Relaxed structures: P4/mmm TiAl(101) on P63mc AlN(11-20)

2 cells of TiAl(101) on 1 of AlN(11-20), with [10-1] along [0001]; the film is strained by +0.7% and −4.3% in the plane and +1.0% along its normal. The learned potential PET-MAD placed the film on the substrate, for up to three pairs of terminations. DFT then relaxed up to 6 Å on each side of the interface, with the rest of the substrate held and the rest of the film rigid, and the same atoms of each slab alone.

The strained slab of P4/mmm TiAl(101) alone (10 Al and 10 Ti atoms), relaxed in r2SCAN+rVV10:
20
Lattice="4.9718 0 0 0 5.3721 0 0 0 23.04" pbc="T T F"
Al 3.633 1.388 6.781
Al 3.633 4.074 6.782
Ti 1.153 0.045 6.93
Ti 1.153 2.73 6.929
Ti 4.55 0.046 9.208
Al 2.079 1.389 9.187
Ti 4.55 2.732 9.208
Al 2.079 4.075 9.187
Ti 2.998 0.047 11.519
Al 0.512 1.39 11.519
Ti 2.998 2.733 11.519
Al 0.512 4.076 11.519
Ti 1.41 0.046 13.824
Ti 1.41 2.732 13.824
Al 3.895 1.389 13.853
Al 3.895 4.075 13.853
Ti 4.788 0.044 16.13
Ti 4.788 2.73 16.13
Al 2.32 1.385 16.255
Al 2.32 4.071 16.255
